Relaxed structures from a DFT study of P on In's site in In2O3 (Ia-3)

They can include metastable forms, forms that only their symmetry keeps from distorting, and reference structures, such as a clean host or a free molecule. Many lattices were held, and may come from another functional. Learned potentials proposed many of the starting structures, and made any amorphous part.

A supercell with the defect (31 In, 48 O and 1 P atoms, charge +2), relaxed in r2SCAN:
80
Lattice="0 10.157 0 0 0 -10.157 -10.157 0 0" pbc="T T T"
In -5.058 0.012 -10.129
In -2.511 2.199 -10.142
In -0.019 5.016 -10.14
In -5.076 5.096 -10.137
In -2.555 7.245 -10.142
In -7.679 7.906 -10.113
O -6.542 1.328 -9.216
O -3.646 3.738 -9.192
O -8.748 6.346 -9.145
O -1.498 8.785 -9.146
O -0.93 1.375 -8.863
O -9.161 3.563 -8.877
O -6.076 8.742 -8.867
O -4.122 6.508 -8.813
O -3.749 0.983 -8.718
O -6.408 4.102 -8.731
O -1.334 6.031 -8.715
O -8.842 9.184 -8.707
In -5.08 2.544 -7.95
In -0.021 7.607 -7.934
In -7.311 0 -7.617
In -2.203 0 -7.617
In -7.947 5.078 -7.617
In -2.886 5.078 -7.617
In -0.02 2.549 -7.298
In -5.08 7.614 -7.285
O -8.841 0.972 -6.526
O -1.334 4.125 -6.519
O -6.408 6.056 -6.504
O -3.749 9.173 -6.517
O -6.075 1.416 -6.368
O -4.122 3.648 -6.421
O -9.161 6.59 -6.358
O -0.93 8.781 -6.371
O -1.496 1.373 -6.087
O -8.747 3.81 -6.09
O -3.645 6.419 -6.042
O -6.542 8.829 -6.019
In -0.055 0.127 -5.056
In -7.679 2.251 -5.121
In -2.555 2.912 -5.091
In -5.075 5.062 -5.097
In -0.02 5.14 -5.094
In -7.56 7.276 -5.051
In -2.511 7.958 -5.092
In -5.058 10.145 -5.106
O -3.725 1.349 -4.098
O -6.501 3.676 -4.092
O -1.402 6.475 -4.073
O -9.323 1.653 -3.967
O -1.01 3.736 -3.767
O -3.749 4.122 -3.656
O -6.029 6.464 -3.742
O -4.087 8.745 -3.744
O -8.797 6.2 -3.623
O -1.254 9.206 -3.633
O -8.286 9.222 -3.516
O -6.541 0.864 -3.45
In -5.04 2.588 -2.844
In -0.023 7.632 -2.756
P -7.516 0.001 -2.539
In -2.871 0.001 -2.539
In -7.284 5.079 -2.539
In -2.205 5.078 -2.538
In -0.023 2.525 -2.321
In -5.04 7.569 -2.233
O -8.286 0.937 -1.563
O -6.542 9.294 -1.629
O -8.796 3.958 -1.456
O -1.254 0.951 -1.443
O -3.748 6.035 -1.421
O -4.086 1.412 -1.334
O -6.029 3.694 -1.337
O -1.01 6.421 -1.309
O -9.323 8.503 -1.111
O -1.4 3.682 -1.002
O -6.501 6.482 -0.986
O -3.724 8.808 -0.98
In -7.56 2.882 -0.028
In -0.056 10.029 -0.021

A supercell with the defect (31 In, 48 O and 1 P atoms, charge +2), relaxed in HSE06:
80
Lattice="0 10.157 0 0 0 -10.157 -10.157 0 0" pbc="T T T"
In -5.059 0.017 -10.125
In -2.509 2.203 -10.143
In -0.02 5.018 -10.136
In -5.068 5.098 -10.137
In -2.556 7.245 -10.142
In -7.686 7.903 -10.112
O -6.545 1.333 -9.21
O -3.641 3.74 -9.184
O -8.748 6.343 -9.136
O -1.506 8.781 -9.139
O -0.94 1.368 -8.865
O -9.156 3.566 -8.879
O -6.085 8.747 -8.868
O -4.116 6.508 -8.815
O -3.755 0.991 -8.716
O -6.4 4.101 -8.73
O -1.33 6.04 -8.712
O -8.85 9.176 -8.704
In -5.079 2.544 -7.944
In -0.021 7.607 -7.925
In -7.32 0 -7.617
In -2.212 0 -7.617
In -7.943 5.078 -7.617
In -2.88 5.078 -7.617
In -0.021 2.55 -7.308
In -5.079 7.613 -7.291
O -8.849 0.981 -6.53
O -1.33 4.118 -6.522
O -6.4 6.056 -6.505
O -3.755 9.165 -6.518
O -6.085 1.411 -6.366
O -4.116 3.648 -6.42
O -9.155 6.59 -6.355
O -0.941 8.789 -6.37
O -1.506 1.376 -6.096
O -8.748 3.814 -6.098
O -3.64 6.417 -6.05
O -6.546 8.824 -6.024
In -0.073 0.141 -5.06
In -7.687 2.254 -5.122
In -2.556 2.912 -5.092
In -5.068 5.059 -5.097
In -0.02 5.139 -5.098
In -7.549 7.262 -5.056
In -2.509 7.954 -5.091
In -5.059 10.14 -5.11
O -3.731 1.345 -4.093
O -6.5 3.671 -4.088
O -1.395 6.475 -4.073
O -9.334 1.661 -3.976
O -1.017 3.743 -3.769
O -3.747 4.114 -3.656
O -6.026 6.454 -3.742
O -4.079 8.743 -3.746
O -8.79 6.205 -3.623
O -1.25 9.201 -3.632
O -6.536 0.861 -3.451
O -8.276 9.222 -3.506
In -5.04 2.588 -2.843
In -0.022 7.626 -2.752
P -7.507 0.001 -2.538
In -2.871 0 -2.539
In -7.281 5.079 -2.538
In -2.205 5.078 -2.539
In -0.022 2.531 -2.326
In -5.04 7.57 -2.234
O -8.276 0.936 -1.569
O -6.536 9.297 -1.626
O -8.79 3.952 -1.454
O -1.249 0.956 -1.445
O -3.746 6.043 -1.421
O -4.079 1.414 -1.331
O -6.026 3.703 -1.336
O -1.016 6.414 -1.308
O -9.334 8.496 -1.101
O -1.394 3.683 -1.004
O -6.499 6.487 -0.99
O -3.731 8.812 -0.985
In -7.549 2.895 -0.022
In -0.073 10.015 -0.017

A supercell with the defect (31 In, 48 O and 1 P atoms, charge +2), relaxed in PBEsol:
80
Lattice="0 10.157 0 0 0 -10.157 -10.157 0 0" pbc="T T T"
In -5.058 0.014 -10.13
In -2.509 2.199 -10.142
In -0.018 5.017 -10.138
In -5.076 5.097 -10.136
In -2.555 7.244 -10.142
In -7.678 7.907 -10.114
O -6.54 1.329 -9.213
O -3.647 3.737 -9.19
O -8.752 6.349 -9.142
O -1.495 8.785 -9.146
O -0.93 1.371 -8.862
O -9.157 3.566 -8.874
O -6.078 8.746 -8.865
O -4.12 6.507 -8.812
O -3.748 0.987 -8.719
O -6.409 4.1 -8.734
O -1.334 6.035 -8.717
O -8.841 9.183 -8.712
In -5.081 2.544 -7.951
In -0.02 7.608 -7.935
In -7.309 0 -7.618
In -2.203 0.001 -7.617
In -7.947 5.079 -7.617
In -2.887 5.078 -7.617
In -0.02 2.549 -7.298
In -5.08 7.613 -7.284
O -8.841 0.974 -6.524
O -1.334 4.122 -6.518
O -6.408 6.057 -6.5
O -3.748 9.17 -6.515
O -6.077 1.413 -6.369
O -4.12 3.65 -6.422
O -9.157 6.589 -6.36
O -0.93 8.786 -6.373
O -1.494 1.373 -6.089
O -8.751 3.808 -6.091
O -3.646 6.419 -6.044
O -6.54 8.828 -6.022
In -0.055 0.128 -5.054
In -7.677 2.25 -5.121
In -2.555 2.912 -5.092
In -5.075 5.061 -5.097
In -0.019 5.14 -5.097
In -2.509 7.959 -5.093
In -5.058 10.143 -5.105
In -7.559 7.276 -5.049
O -3.725 1.349 -4.095
O -6.499 3.676 -4.091
O -1.398 6.473 -4.074
O -9.313 1.644 -3.956
O -1.011 3.736 -3.768
O -3.747 4.119 -3.658
O -6.031 6.459 -3.739
O -4.083 8.746 -3.744
O -8.798 6.198 -3.625
O -1.254 9.202 -3.635
O -6.539 0.868 -3.455
O -8.291 9.212 -3.528
In -5.041 2.586 -2.845
In -0.022 7.63 -2.759
P -7.526 0.001 -2.538
In -2.872 0 -2.539
In -7.285 5.079 -2.539
In -2.204 5.078 -2.538
In -0.022 2.526 -2.319
In -5.042 7.571 -2.232
O -6.538 9.29 -1.622
O -8.292 0.946 -1.548
O -8.798 3.959 -1.452
O -1.254 0.956 -1.442
O -3.747 6.038 -1.419
O -4.083 1.411 -1.334
O -6.031 3.698 -1.339
O -1.01 6.422 -1.309
O -9.314 8.512 -1.121
O -1.397 3.684 -1.005
O -6.499 6.482 -0.987
O -3.725 8.808 -0.982
In -7.559 2.881 -0.029
In -0.056 10.029 -0.024

A supercell with the defect (31 In, 48 O and 1 P atoms, charge +2), relaxed in RPBE:
80
Lattice="0 10.157 0 0 0 -10.157 -10.157 0 0" pbc="T T T"
In -5.056 0.009 -10.129
In -2.509 2.195 -10.139
In -0.019 5.013 -10.138
In -5.083 5.094 -10.135
In -2.555 7.244 -10.142
In -7.672 7.907 -10.112
O -6.553 1.315 -9.221
O -3.639 3.742 -9.196
O -8.742 6.342 -9.15
O -1.497 8.795 -9.159
O -0.916 1.382 -8.869
O -9.162 3.548 -8.88
O -6.069 8.731 -8.869
O -4.127 6.516 -8.816
O -3.75 0.98 -8.707
O -6.411 4.096 -8.726
O -1.329 6.03 -8.706
O -8.842 9.19 -8.706
In -5.082 2.543 -7.955
In -0.019 7.61 -7.943
In -7.305 0 -7.618
In -2.191 0 -7.617
In -7.948 5.078 -7.617
In -2.891 5.078 -7.617
In -0.019 2.547 -7.291
In -5.082 7.614 -7.28
O -8.841 0.967 -6.529
O -1.329 4.127 -6.528
O -6.41 6.061 -6.508
O -3.75 9.177 -6.527
O -6.069 1.427 -6.366
O -4.127 3.64 -6.418
O -9.161 6.607 -6.354
O -0.916 8.775 -6.366
O -1.496 1.362 -6.076
O -8.742 3.814 -6.083
O -3.638 6.415 -6.038
O -6.553 8.843 -6.014
In -7.671 2.249 -5.122
In -2.555 2.912 -5.092
In -5.082 5.063 -5.1
In -0.019 5.144 -5.096
In -2.509 7.963 -5.095
In -5.056 10.148 -5.105
In -0.036 0.113 -5.045
In -7.572 7.292 -5.04
O -3.714 1.347 -4.097
O -6.508 3.685 -4.093
O -1.412 6.469 -4.076
O -9.301 1.642 -3.948
O -1.007 3.727 -3.773
O -3.754 4.128 -3.651
O -6.033 6.475 -3.746
O -4.089 8.738 -3.75
O -8.807 6.191 -3.614
O -1.251 9.206 -3.624
O -8.292 9.215 -3.542
O -6.537 0.873 -3.447
In -5.041 2.587 -2.845
In -0.026 7.632 -2.761
P -7.528 0 -2.538
In -2.871 0 -2.539
In -7.288 5.079 -2.539
In -2.205 5.078 -2.539
In -0.026 2.525 -2.318
In -5.041 7.57 -2.232
O -6.537 9.286 -1.629
O -8.292 0.942 -1.534
O -1.251 0.951 -1.453
O -8.807 3.966 -1.463
O -3.754 6.029 -1.426
O -4.089 1.418 -1.328
O -6.034 3.682 -1.332
O -1.006 6.43 -1.304
O -9.303 8.514 -1.129
O -1.411 3.688 -1.002
O -6.508 6.473 -0.985
O -3.714 8.81 -0.98
In -7.573 2.865 -0.038
In -0.037 10.043 -0.033
